Relaxed surfaces of BSF7 (I222)

Miller indices refer to the conventional cell with roughly a = 8.2 Å, b = 12.9 Å, c = 13.1 Å. A slab's termination, or an adsorbate's site, needn't be the most stable one. Unless it was free, the lattice is the bulk crystal's, which may come from another functional.

A (011) slab (8 B, 56 F and 8 S atoms), relaxed in r2SCAN+rVV10:
72
Lattice="8.225 0 0 4.1125 9.1966 0 0 0 30.1247" pbc="T T F"
F 5.947 4.711 6.794
F 2.952 3.515 7.242
F 2.97 5.802 7.223
F 9.24 4.677 7.537
S 2.432 4.67 8.119
B 6.074 4.654 8.145
F 6.733 3.471 8.554
F 6.792 5.765 8.649
F 4.801 4.664 8.784
F 5.25 1.4 9.314
F 1.417 2.863 9.335
F 9.694 6.522 9.301
F 5.266 7.851 9.305
F 2.236 0.991 10.373
F 7.223 1.723 10.423
S 5.806 2.291 10.435
B 2.126 2.353 10.449
F 3.4 2.967 10.451
F 3.401 6.325 10.496
B 10.352 6.94 10.483
S 5.805 7.005 10.468
F 7.222 7.572 10.461
F 10.463 8.303 10.52
F 5.285 1.441 11.605
F 1.462 2.743 11.63
F 9.637 6.456 11.598
F 5.267 7.9 11.596
F 4.832 4.625 12.145
F 6.828 3.531 12.254
F 6.761 5.825 12.361
S 2.431 4.622 12.83
B 6.109 4.637 12.757
F 9.241 4.616 13.401
F 2.98 3.486 13.705
F 2.964 5.78 13.686
F 5.998 4.571 14.12
F 10.111 4.626 16.004
F 7.076 3.416 16.438
F 7.093 5.711 16.42
F 5.128 4.581 16.724
S 6.544 4.575 17.295
B 10.222 4.56 17.368
F 2.649 3.372 17.764
F 2.716 5.665 17.871
F 8.945 4.572 17.98
F 1.154 1.297 18.529
F 5.525 2.741 18.527
F 5.574 6.453 18.495
F 9.397 7.755 18.519
F 6.351 0.894 19.605
B 6.24 2.257 19.642
F 7.514 2.872 19.628
F 3.11 1.625 19.664
S 1.692 2.192 19.657
F 7.512 6.229 19.674
B 6.239 6.844 19.676
S 9.919 6.905 19.69
F 11.336 7.473 19.702
F 6.349 8.206 19.751
F 1.153 1.346 20.82
F 5.581 2.674 20.823
F 5.53 6.334 20.79
F 9.363 7.797 20.811
F 8.914 4.533 21.341
F 2.68 3.432 21.475
F 2.621 5.726 21.57
S 6.544 4.526 22.006
B 10.186 4.542 21.98
F 5.128 4.519 22.588
F 7.082 3.394 22.902
F 7.065 5.682 22.883
F 10.059 4.485 23.331

A (100) slab (12 B, 84 F and 12 S atoms), relaxed in r2SCAN+rVV10:
108
Lattice="13.0043 0 0 0 13.0076 0 0 0 24.5134" pbc="T T F"
F 7.689 1.157 6.894
F 5.315 11.85 6.894
F 10.941 4.415 7.071
F 2.063 8.593 7.071
F 3.568 1.339 7.196
F 5.164 2.952 7.168
F 7.84 10.055 7.168
F 9.436 11.669 7.196
F 0.511 4.406 7.443
F 12.493 8.602 7.443
F 2.146 6.02 7.465
F 10.858 6.987 7.465
S 4.947 1.582 7.846
S 8.057 11.425 7.846
B 8.11 1.583 8.149
F 9.109 2.51 8.1
B 1.661 4.868 8.121
B 11.343 8.14 8.121
F 3.895 10.497 8.1
B 4.895 11.425 8.149
F 2.621 3.895 8.185
F 10.383 9.113 8.185
S 11.36 4.836 8.479
S 1.644 8.171 8.479
F 6.98 2.118 8.843
F 6.024 10.889 8.843
F 8.545 0.435 8.886
F 4.46 12.572 8.886
F 11.587 3.419 9.024
F 9.941 5.017 9.035
F 3.064 7.99 9.035
F 1.417 9.588 9.024
F 4.44 2.107 9.182
F 8.564 10.901 9.182
F 1.253 5.263 9.421
F 11.752 7.745 9.421
F 11.865 5.343 10.856
F 1.139 7.664 10.856
F 8.589 2.056 11.241
F 4.415 10.951 11.241
F 1.512 3.386 11.33
F 3.137 5.005 11.318
F 9.868 8.002 11.318
F 11.492 9.621 11.33
F 4.361 0.507 11.717
F 6.02 2.096 11.687
F 6.984 10.911 11.687
F 8.643 12.5 11.717
S 1.705 4.822 11.844
S 11.3 8.186 11.844
F 10.462 3.902 11.961
F 2.542 9.106 11.961
B 11.402 4.885 12.114
B 1.602 8.122 12.114
B 4.9 1.618 12.399
B 8.104 11.389 12.399
F 3.96 2.602 12.552
F 9.045 10.406 12.552
S 8.207 1.682 12.67
S 4.798 11.326 12.67
F 12.523 4.407 12.826
F 10.863 5.996 12.797
F 2.141 7.011 12.797
F 0.482 8.6 12.826
F 9.639 1.499 13.195
F 8.014 3.118 13.184
F 4.99 9.89 13.184
F 3.365 11.509 13.195
F 2.087 4.447 13.272
F 10.918 8.56 13.272
F 5.363 1.16 13.658
F 7.642 11.847 13.658
F 7.755 1.241 15.093
F 5.25 11.766 15.093
F 10.942 4.397 15.332
F 2.062 8.61 15.332
F 3.438 1.487 15.479
F 5.085 3.085 15.489
F 7.919 9.923 15.489
F 9.566 11.521 15.479
F 2.042 6.068 15.627
F 10.962 6.939 15.627
F 0.478 4.386 15.67
F 12.526 8.622 15.67
S 4.858 1.667 16.034
S 8.146 11.34 16.034
F 9.123 2.609 16.329
F 3.881 10.399 16.329
B 8.163 1.636 16.393
F 2.607 3.993 16.413
B 1.607 4.921 16.365
B 11.397 8.086 16.365
F 10.398 9.014 16.413
B 4.841 11.372 16.393
S 11.449 4.921 16.668
S 1.555 8.086 16.668
F 8.648 0.484 17.048
F 4.356 12.524 17.048
F 7.014 2.098 17.07
F 5.991 10.91 17.07
F 11.666 3.552 17.345
F 10.071 5.165 17.317
F 2.934 7.843 17.317
F 1.338 9.456 17.345
F 4.439 2.089 17.443
F 8.565 10.918 17.443
F 1.187 5.347 17.619
F 11.817 7.661 17.619

A (211) slab (12 B, 84 F and 12 S atoms), relaxed in r2SCAN+rVV10 with the first 60 atoms held:
108
Lattice="10.0742 0 0 0.0041 18.3932 0 0 0 28.3361" pbc="T T F"
F 3.455 13.795 11.031
F 6.042 10.565 11.41
F 6.044 17.025 11.41
F 5.921 2.742 11.675
F 5.92 6.454 11.675
B 4.649 13.795 11.701
S 4.411 4.598 12.079
F 3.398 3.451 12.217
F 3.397 5.744 12.217
F 8.799 13.794 12.165
F 8.136 10.564 12.346
F 8.137 17.024 12.346
S 6.869 11.433 12.37
S 6.87 16.156 12.37
F 4.773 12.647 12.512
F 4.773 14.944 12.512
F 8.017 2.741 12.613
F 8.017 6.454 12.612
B 6.687 2.297 12.774
B 6.687 6.899 12.773
F 6.636 0.934 12.887
F 9.818 4.598 12.945
F 6.637 8.262 12.887
B 8.849 13.794 13.579
F 6.29 10.866 13.664
F 6.292 16.723 13.664
F 6.168 2.921 13.934
F 6.168 6.276 13.934
S 8.722 4.598 14.007
F 8.162 12.646 14.028
F 0.07 13.794 14.022
F 8.162 14.942 14.028
F 2.795 13.795 14.308
F 4.056 4.599 14.549
F 1.774 4.599 14.785
F 9.296 3.452 14.854
F 9.295 5.745 14.854
F 4.361 1.368 15.164
F 4.363 7.829 15.165
F 4.244 11.939 15.43
F 4.243 15.651 15.429
B 2.968 4.599 15.455
S 2.734 13.795 15.834
F 7.118 4.598 15.919
F 1.721 12.648 15.971
F 1.721 14.941 15.971
F 6.455 1.367 16.101
S 5.188 2.237 16.125
S 5.189 6.96 16.125
F 6.457 7.828 16.101
F 3.092 3.45 16.267
F 3.092 5.747 16.266
F 6.34 11.938 16.367
F 6.34 15.651 16.367
B 5.01 11.494 16.528
B 5.01 16.096 16.528
F 4.959 10.131 16.642
F 4.96 17.459 16.641
F 8.142 13.795 16.699
B 7.168 4.598 17.334
F 6.17 13.794 6.814
F 7.591 11.983 7.927
F 7.589 15.606 7.927
S 6.129 13.794 8.348
F 5.096 12.653 8.467
F 5.094 14.935 8.467
F 9.691 11.955 8.859
F 9.69 15.631 8.856
B 8.361 11.497 9.02
B 8.362 16.091 9.02
F 8.297 10.149 9.116
F 8.299 17.439 9.115
F 1.403 13.794 9.177
F 7.846 12.127 10.187
S 0.307 13.794 10.246
F 7.847 15.462 10.187
F 4.445 4.598 10.548
F 5.737 13.795 10.796
F 0.892 12.649 11.089
F 0.891 14.94 11.088
F 4.605 1.666 17.42
F 4.606 7.531 17.42
F 4.489 12.117 17.691
F 4.489 15.473 17.691
F 6.455 3.448 17.768
F 8.445 4.598 17.787
F 6.456 5.748 17.768
S 7.049 13.795 17.764
F 2.386 13.795 18.313
F 7.621 12.648 18.61
F 0.108 13.798 18.554
F 7.62 14.941 18.61
F 2.693 10.57 18.913
F 2.703 17.022 18.921
B 1.299 13.796 19.221
F 5.425 13.793 19.666
F 4.777 10.578 19.851
S 3.516 11.464 19.866
S 3.522 16.122 19.871
F 4.787 17.002 19.858
F 1.433 12.646 20.032
F 1.435 14.946 20.032
B 5.462 13.79 21.085
F 2.931 10.873 21.156
F 2.94 16.711 21.163
F 4.741 12.639 21.508
F 4.74 14.938 21.512
F 6.729 13.79 21.554
